Relaxed structures: amorphous La40Ta35Al25 oxide

A learned potential made each cell by melting and quenching, and DFT then relaxed it at 0 K.

A cell of the glass, with its volume free (Al9La14O67Ta13), relaxed in r2SCAN+rVV10:
103
Lattice="11.0911 0 0 0 11.0911 0 0 0 11.0911" pbc="T T T"
O 4.278 2.769 0.059
O 2.165 7.309 0.083
O 7.314 1.338 0.199
Ta 0.587 8.504 0.293
O 6.377 4.264 0.392
O 8.487 5.988 0.496
O 4.467 10.652 0.606
O 3.522 5.274 0.688
O 1.917 9.856 0.941
Al 4.78 4.105 1.115
La 8.364 8.648 1.27
Al 1.433 0.405 1.397
La 4.258 8.367 1.42
O 10.496 9.45 1.437
O 9.056 2.81 1.483
Al 2.107 6.078 1.544
O 6.155 6.572 1.578
O 2.819 1.415 1.902
O 1.326 4.462 1.897
O 0.491 7.031 1.907
Al 4.372 0.563 2.046
La 9.995 4.976 2.112
Ta 7.731 1.625 2.155
O 6.345 9.464 2.202
O 8.458 11.052 2.183
O 0.288 0.972 2.519
O 5.759 1.616 2.527
O 5.043 4.389 2.831
O 2.771 7.12 2.89
Ta 6.461 5.743 3.306
O 8.228 6.677 3.314
O 4.191 10.278 3.271
O 7.668 4.173 3.496
Al 1.039 7.775 3.54
La 1.525 2.729 3.703
La 10.228 10.644 3.779
O 5.577 7.524 3.874
O 10.356 8.205 3.863
Ta 6.003 9.492 4.037
O 8.341 1.794 4.125
O 10.42 3.725 4.05
O 1.696 9.408 4.188
O 7.911 9.123 4.437
O 3.263 1.178 4.681
La 5.202 2.828 4.741
O 6.154 0.071 4.922
O 1.16 6.587 4.872
O 0.436 1.156 4.966
Ta 8.827 3.561 5.049
Ta 8.928 7.504 5.007
O 5.802 5.354 5.077
Ta 2.989 10.483 5.124
O 3.125 3.901 5.191
La 3.711 6.606 5.242
O 4.403 9.085 5.499
O 8.947 5.475 5.555
O 7.152 3.217 6.211
O 10.367 7.899 6.346
La 7.682 0.769 6.526
O 9.723 2.47 6.507
O 9.78 10.765 6.457
O 7.868 7.635 6.58
O 0.996 4.654 6.697
Ta 0.581 6.501 6.712
O 1.777 10.866 6.666
Ta 11.056 1.097 6.753
O 4.202 10.986 6.88
Ta 2.739 3.883 7.187
O 4.084 5.22 7.177
La 6.841 5.659 7.227
O 1.614 2.172 7.326
O 5.141 7.507 7.328
O 2.104 7.272 7.359
Ta 5.108 9.365 7.523
Al 2.972 0.985 7.564
O 4.095 2.45 7.566
O 6.894 9.838 7.709
O 10.448 6.226 8.29
La 9.166 8.746 8.399
O 10.819 0.828 8.701
O 7.899 1.272 8.813
O 2.428 4.436 9.035
O 4.055 9.241 9.107
La 3.598 6.597 9.203
O 2.684 0.496 9.292
O 8.397 4.228 9.292
O 5.655 5.231 9.268
O 7.853 6.814 9.308
O 5.514 0.397 9.368
La 5.869 2.824 9.489
Al 0.978 0.079 9.649
O 0.515 9.496 9.7
Ta 9.549 5.66 9.856
Al 7.151 0.114 9.962
Al 4.088 10.769 10.028
La 9.49 2.228 10.281
O 8.074 9.779 10.317
O 5.416 7.507 10.562
O 10.185 7.527 10.553
O 10.693 4.425 10.742
Ta 6.628 6.065 10.742
O 0.763 1.165 11.018
La 2.035 3.288 10.971

A cell of the glass, with its volume free (Al9La15O66Ta12), relaxed in r2SCAN+rVV10:
102
Lattice="11.3426 0 0 0 11.3426 0 0 0 11.3426" pbc="T T T"
O 10.294 0.606 0.023
O 1.948 7.886 0.019
O 5.66 0.288 0.05
O 2.217 5.218 0.211
O 10.64 6.817 0.172
O 1.948 10.947 0.406
Ta 3.854 0.51 0.584
Ta 9.856 2.483 0.555
Al 8.842 11.044 0.678
O 4.67 2.54 0.858
O 7.262 6.979 0.941
O 8.111 1.317 1.043
La 5.113 5.942 1.001
Ta 0.816 6.158 0.992
Al 2.368 9.295 1.003
O 4.089 9.839 0.951
O 2.328 2.134 1.184
O 8.601 3.792 1.562
O 11.192 4.972 2.222
O 10.672 2.212 2.272
O 9.115 10.28 2.292
O 1.494 7.001 2.54
La 1.062 0.466 2.602
O 3.886 0.674 2.577
Ta 3.656 2.707 2.561
Al 9.473 4.867 2.61
O 1.861 9.637 2.636
Al 7.507 7.009 2.669
O 4.221 7.484 2.674
O 3.762 4.711 2.758
La 7.722 2.189 3.272
O 6.53 5.647 3.308
O 9.114 6.496 3.255
O 5.411 2.942 3.442
O 6.526 11.215 3.416
O 7.171 8.49 3.516
La 4.234 9.792 3.606
Ta 3.039 6.509 3.801
Ta 7.963 10.204 3.819
O 2.314 2.349 3.867
O 9.145 3.916 4.112
Al 5.327 4.636 4.098
O 9.008 0.484 4.465
La 0.156 3.507 4.516
O 1.526 5.483 4.604
La 0.03 7.471 4.554
O 2.618 7.976 4.869
O 2.743 11.004 4.918
O 0.415 1.074 5.065
O 4.186 5.585 5.104
O 10.767 9.717 5.408
Al 10.383 0.124 5.479
O 6.324 4.035 5.533
La 8.231 5.64 5.549
O 7.743 9.8 5.827
Ta 2.414 1.308 5.872
O 4.277 1.893 6.005
O 10.574 5.318 5.983
O 4.899 9.066 6.138
O 1.654 3.051 6.32
O 9.582 7.603 6.381
O 6.585 6.914 6.482
O 6.978 1.42 6.654
Ta 5.692 2.868 6.837
La 2.445 5.161 6.849
O 0.847 7.26 6.837
Ta 6.53 8.75 6.946
La 2.588 9.274 6.997
O 9.729 0.022 7.109
Ta 10.168 9.269 7.331
O 2.316 0.329 7.426
Ta 10.704 6.249 7.693
Ta 7.83 0.095 7.777
O 4.353 3.856 7.831
O 6.182 10.468 8.049
O 10.001 3.032 8.055
O 0.434 9.865 8.065
O 6.936 3.6 8.245
O 8.557 9.564 8.306
O 8.913 5.569 8.374
O 0.538 5.055 8.608
O 3.222 6.591 8.563
Al 8.636 3.817 8.745
La 5.553 5.878 8.692
O 10.425 7.825 8.769
O 6.589 7.983 8.794
O 1.405 2.402 9.038
Al 0.008 3.393 9.068
O 3.214 9.334 9.264
O 7.861 0.922 9.351
La 1.253 0.192 9.573
Al 3.074 7.708 9.947
O 3.473 1.108 10.151
La 3.006 3.41 10.338
La 5.693 9.573 10.341
O 8.621 3.348 10.433
O 5.298 4.521 10.518
La 8.742 7.689 10.458
O 4.673 7.371 10.644
La 6.557 2.404 10.741
O 11.168 3.368 10.866
O 8.088 9.759 11.117

A cell of the glass, with its volume free (Al9La14O67Ta13), relaxed in r2SCAN+rVV10:
103
Lattice="11.2227 0 0 0 11.2227 0 0 0 11.2227" pbc="T T T"
O 4.697 6.821 0
O 6.978 2.562 0.101
O 2.408 1.336 0.152
La 6.233 4.829 0.342
La 8.892 8.118 0.523
O 11.144 8.784 0.812
O 4.62 3.128 0.858
O 2.279 7.028 1.33
Ta 9.942 4.596 1.379
Al 8.71 11.21 1.358
Ta 1.631 8.928 1.453
O 10.239 0.812 1.567
Al 6.02 2.002 1.611
O 4.642 0.664 1.728
O 8.134 5.212 1.661
O 3.859 9.126 1.744
O 7.146 0.626 1.761
Ta 4.348 7.274 1.818
O 6.221 8.03 1.911
O 0.255 5.431 2.204
O 8.501 9.761 2.332
O 5.515 5.783 2.425
O 1.66 10.572 2.413
O 9.789 3.195 2.686
Ta 3.065 0.685 2.814
O 9.139 7.187 2.851
O 6.378 2.967 3.047
O 1.333 1.765 3.056
Ta 7.333 6.764 3.135
La 6.19 10.209 3.132
Al 10.717 1.597 3.157
O 1.008 8.182 3.341
Ta 1.546 6.198 3.399
O 3.397 6.858 3.543
O 3.569 2.223 3.768
O 2.222 4.489 3.91
O 3.799 10.766 4.12
O 10.146 0.275 4.234
La 9.83 9.18 4.16
La 4.9 4.215 4.278
O 7.071 8.268 4.274
O 7.191 5.554 4.492
O 11.105 2.628 4.802
Ta 1.828 2.721 4.832
La 8.352 3.479 4.826
O 0.853 6.367 5.209
La 2.329 9.167 5.169
O 6.825 10.831 5.408
O 1.949 1.017 5.806
O 3.469 3.164 6.049
O 6.305 3.711 6.053
O 4.196 7.878 6.113
O 0.108 9.631 6.115
O 9.723 4.974 6.306
O 9.069 8.182 6.265
O 8.638 1.773 6.404
O 1.236 3.856 6.518
La 10.87 0.913 6.557
La 6.629 8.146 6.573
Ta 0.166 5.455 6.842
Ta 7.5 0.337 6.98
O 4.297 5.346 7.268
La 3.878 1.167 7.367
Al 2.862 4.195 7.397
Al 5.953 4.706 7.433
O 2.173 8.59 7.358
O 9.227 10.639 7.4
O 7.041 6.058 7.462
O 6.159 1.581 7.614
Ta 10.225 8.923 7.593
Ta 3.488 7.191 7.777
O 2.039 5.749 7.941
O 10.911 7.073 7.935
O 6.767 10.005 8.003
O 5.116 7.701 8.629
O 3.05 2.98 8.698
O 10.961 4.599 8.707
La 8.81 5.936 8.795
O 3.155 10.676 8.764
O 0.268 9.781 8.937
O 10.96 1.649 8.988
Al 1.985 9.345 9.038
O 5.941 4.008 9.085
O 8.85 8.58 9.073
O 8.506 3.383 9.156
O 7.805 0.656 9.253
Ta 6.876 2.299 9.45
Al 10.255 3.154 9.456
O 2.636 7.73 9.539
Al 7.812 10.069 9.548
O 4.926 1.529 9.935
Al 5.896 7.687 10.183
La 1.14 6.04 10.324
O 7.267 6.654 10.454
O 6.438 9.325 10.566
Ta 3.37 2.751 10.67
La 0.117 0.247 10.777
La 4.354 10.623 10.767
O 2.432 4.325 10.966
O 2.081 9.777 10.977
O 8.952 10.447 10.98
O 10.073 6.062 11.139
O 10.428 3.419 11.216

A cell of the glass, with its volume free (Al9La15O66Ta12), relaxed in r2SCAN+rVV10:
102
Lattice="11.2297 0 0 0 11.2297 0 0 0 11.2297" pbc="T T T"
O 4.936 3.206 0.133
La 9.943 8.177 0.241
O 8.358 9.952 0.215
La 10.677 0.739 0.349
O 2.375 3.574 0.351
La 3.32 8.193 0.425
O 5.131 9.59 0.757
Ta 3.995 4.667 1.023
La 7.127 2.849 1.234
Al 10.174 5.052 1.338
Al 7.41 6.138 1.331
O 10.583 3.153 1.44
O 11.139 9.992 1.492
O 1.411 1.426 1.572
O 8.439 4.707 1.602
O 8.728 0.951 1.737
O 0.767 5.166 1.706
O 5.844 5.198 1.715
Al 8.124 10.555 1.804
O 4.759 1.152 1.888
O 3.802 6.493 2.032
O 2.781 10.204 1.992
Ta 1.241 3.25 2.096
O 9.799 6.724 2.11
Ta 4.636 10.592 2.351
O 1.625 7.921 2.49
O 3.083 3.998 2.694
O 6.917 7.267 2.719
O 6.613 10.5 2.713
Al 5.262 6.668 3.024
O 8.705 9.312 2.972
Ta 1.071 9.613 2.952
O 7.25 2.574 3.502
Al 6.822 8.893 3.504
O 4.922 8.557 3.606
La 9.514 2.049 3.735
Al 10.033 7.068 3.778
O 0.62 3.16 3.939
La 2.287 6.043 3.87
O 10.851 11.003 3.991
O 11.027 8.514 4.159
O 4.437 10.897 4.282
O 4.738 5.861 4.441
La 5.461 1.818 4.518
O 10.896 5.699 4.456
O 2.101 9.99 4.582
Ta 9.369 9.855 4.791
Al 3.763 9.31 5.021
O 8.647 0.332 5.198
O 9.091 7.525 5.217
O 7.363 9.212 5.173
O 2.926 7.783 5.712
O 9.556 3.138 5.785
O 4.908 3.549 5.819
Ta 11.062 4.322 5.817
Al 5.41 5.22 5.902
La 0.972 0.278 6.001
O 1.669 5.092 5.973
O 7.107 5.69 6.063
Ta 7.43 7.511 6.339
O 5.583 7.832 6.433
O 10.202 9.682 6.491
La 0.394 7.588 6.611
O 6.007 0.818 6.72
O 0.736 2.665 6.701
O 3.053 1.172 6.786
O 4.091 9.756 6.821
La 3.03 3.587 7.195
O 10.467 5.397 7.233
O 4.375 5.728 7.343
La 8.236 1.412 7.487
Ta 3.939 7.595 7.531
Ta 4.495 0.222 7.598
O 1.358 9.865 7.581
O 10.565 0.692 7.83
O 7.039 3.491 7.954
O 7.86 7.554 8.129
Al 9.975 10.05 8.286
O 2.125 7.485 8.378
O 8.283 10.47 8.47
Ta 0.13 2.385 8.591
O 10.614 8.274 8.622
O 1.316 3.886 8.824
O 4.325 2.345 8.866
La 8.586 5.398 9.104
O 9.726 2.966 9.196
O 4.672 8.102 9.17
O 4.905 11.015 9.335
Ta 1.204 9.21 9.356
Ta 6.046 3.099 9.477
O 1.051 1.473 9.925
La 6.713 9.287 9.888
O 10.882 10.276 9.898
O 7.013 1.687 10.088
O 2.462 10.185 10.316
O 6.935 4.492 10.428
La 1.26 5.502 10.357
O 10.219 5.626 10.84
O 3.569 5.82 10.843
O 1.1 7.865 10.8
La 3.256 1.277 10.968
O 7.741 7.129 11.131

A cell of the glass, with its volume free (Al9La14O67Ta13), relaxed in r2SCAN+rVV10:
103
Lattice="11.1323 0 0 0 11.1323 0 0 0 11.1323" pbc="T T T"
Al 7.407 2.081 0.129
O 10.575 9.028 0.22
Ta 6.066 4.485 0.376
O 0.766 6.781 0.401
Ta 3.035 10.731 0.354
O 0.434 2.309 0.539
O 4.817 9.899 0.663
La 3.105 2.919 0.766
Al 0.907 5.118 0.791
O 8.91 1.803 0.956
O 8.031 10.336 0.995
O 6.528 8.092 1.113
O 2.223 9.246 1.21
O 6.239 2.738 1.277
O 10.476 4.497 1.413
O 3.97 7.513 1.398
O 7.323 5.402 1.526
Al 10.992 7.86 1.459
O 2.461 0.798 1.637
O 9.417 7.067 1.595
O 4.635 4.759 1.729
Ta 6.463 10.044 1.906
Ta 10.424 2.542 2.043
O 1.996 4.781 2.148
O 10.792 0.303 2.347
O 5.859 0.496 2.584
Al 2.658 8.105 2.584
Ta 9.023 5.506 2.691
La 5.781 6.823 2.918
O 0.875 7.851 2.866
O 8.969 3.595 3.113
O 0.425 2.531 3.534
Ta 3.282 4.735 3.528
O 6.732 9.098 3.515
O 3.46 2.818 3.611
La 6.819 2.375 3.662
O 3.455 6.777 3.785
O 9.796 8.936 3.753
La 2.369 0.567 3.9
O 10.38 5.937 3.879
O 3.171 9.252 3.91
O 8.981 1.214 4.044
Ta 10.093 10.806 4.037
O 7.727 6.071 4.071
Al 10.959 7.541 4.324
O 5.213 4.65 4.475
O 0.532 10.926 5.034
O 2.255 4.779 5.083
O 6.273 0.93 5.319
O 1.336 7.45 5.338
La 10.253 3.135 5.44
O 5.642 7.176 5.377
Ta 3.568 8.173 5.569
La 7.692 8.645 5.578
O 7.626 3.85 5.724
Ta 6.497 5.413 5.787
O 9.211 10.43 5.894
O 3.535 0.708 6.033
O 10.11 7.758 6.041
O 4.932 9.463 6.132
La 3.394 3.081 6.428
O 11.048 5.162 6.39
Al 1.618 5.884 6.446
O 1.027 2.288 6.632
Ta 5.318 0.157 6.672
O 3.328 6.675 6.715
Al 0.605 8.468 6.692
O 2.319 9.197 6.745
O 7.955 6.432 6.828
O 8.992 1.698 7.165
O 5.591 4.875 7.35
O 7.159 10.602 7.449
Ta 9.803 6.24 7.492
O 5.349 2.079 7.596
La 1.754 0.219 7.694
O 2.153 4.635 7.708
O 10.996 9.747 7.745
Ta 9.374 11.055 7.716
O 0.767 7.012 7.793
La 7.407 3.167 8.112
O 9.499 4.504 8.266
O 4.879 11.042 8.643
O 2.89 2.121 8.684
O 10.736 0.93 8.836
La 0.568 3.316 8.82
La 3.805 5.547 8.929
O 9.706 7.225 9.091
Al 4.578 1.695 9.239
Al 6.658 10.613 9.196
O 8.637 10.352 9.386
O 3.491 7.795 9.764
La 1.081 8.229 9.774
O 6.272 8.972 9.794
O 6.801 1.157 9.897
O 4.828 3.594 10.131
O 1.803 10.587 10.056
O 7.534 3.704 10.459
O 1.82 4.473 10.546
O 5.655 6.221 10.525
O 4.082 1.114 10.839
La 8.386 8.146 10.751
Ta 4.959 8.008 10.949
La 10.342 0.145 11.061

A cell of the glass, with its volume free (Al9La14O67Ta13), relaxed in r2SCAN+rVV10:
103
Lattice="11.3219 0 0 0 11.3219 0 0 0 11.3219" pbc="T T T"
La 0.419 9.337 0.127
Ta 5.861 1.739 0.328
Al 10.352 3.75 0.341
O 8.094 6.872 0.362
Al 8.689 0.491 0.534
La 2.362 3.382 0.601
O 10.785 6.998 0.621
Ta 6.509 9.819 0.631
Al 0.835 6.029 1.018
O 3.909 1.487 1.126
O 6.232 3.331 1.314
La 5.632 6.216 1.251
O 7.007 0.621 1.409
O 0.23 4.427 1.442
O 9.121 3.28 1.515
O 3.828 4.851 1.731
O 2.963 9.823 1.661
O 1.034 0.453 1.82
Al 2.786 0.253 1.908
O 7.689 9.202 2.029
O 5.388 10.293 2.168
O 9.361 0.568 2.25
O 1.772 6.581 2.339
O 10.945 9.368 2.254
La 9.219 7.46 2.495
Ta 7.739 3.662 2.696
O 7.427 5.516 2.684
Ta 10.891 11.11 2.946
Al 2.791 5.391 3.062
O 4.823 7.719 3.205
Ta 4.1 9.499 3.32
O 2.149 3.758 3.495
O 6.846 2.167 3.585
O 3.1 0.082 3.679
La 7.337 11.053 3.714
O 8.762 3.781 4.347
O 0.454 0.823 4.363
O 9.86 10.233 4.434
La 0.002 3.963 4.466
O 3.712 5.635 4.547
O 10.983 6.497 4.562
O 8.345 7.719 4.593
O 5.299 10.187 4.641
La 4.167 3.265 4.849
Al 4.395 7.181 4.925
Al 2.037 0.39 5.042
O 3.19 8.526 4.985
O 6.292 4.177 5.094
O 8.535 1.135 5.29
Al 9.092 8.999 5.482
Ta 7.386 2.58 5.576
La 7.494 5.951 5.947
O 5.835 1.613 5.959
O 2.617 1.747 5.985
O 10.695 2.71 6.196
O 5.567 7.292 6.205
O 1.628 10.465 6.168
O 7.9 9.957 6.31
La 10.493 0.499 6.413
Ta 11.16 6.708 6.394
O 0.851 5.042 6.546
Al 2.456 8.977 6.572
O 10.204 8.434 6.698
O 9.626 5.655 6.83
La 5.629 10.636 6.912
O 1.519 7.612 7.23
O 4.002 3.465 7.277
O 7.919 3.264 7.37
O 3.745 9.147 7.766
Ta 2.88 2.047 7.923
O 6.041 5.077 7.954
La 10.7 3.963 8.117
O 7.398 0.541 8.248
O 3.901 0.587 8.32
O 1.008 1.911 8.299
O 3.381 5.813 8.59
O 10.718 10.948 8.591
La 5.551 7.358 8.677
La 8.619 9.582 8.665
O 11.243 6.321 8.848
O 6.251 9.454 8.78
O 8.104 7.101 8.912
O 9.643 1.954 8.993
Ta 7.762 2.131 8.951
Ta 4.751 4.303 9.012
Ta 1.773 6.67 9.135
O 3.178 3.069 9.639
Ta 0.056 0.91 9.822
O 5.889 2.716 9.78
La 3.687 10.12 9.9
O 2.097 8.257 10.042
O 10.072 8.501 10.106
Ta 9.337 6.73 10.315
O 9.645 4.768 10.4
O 1.625 11.301 10.361
O 5.133 5.441 10.451
O 0.145 2.671 10.794
O 1.708 5.635 10.804
O 7.864 1.793 10.888
O 5.449 11.267 10.905
O 8.043 10.363 10.967
O 10.33 0.173 11.224
O 5.483 8.396 11.272
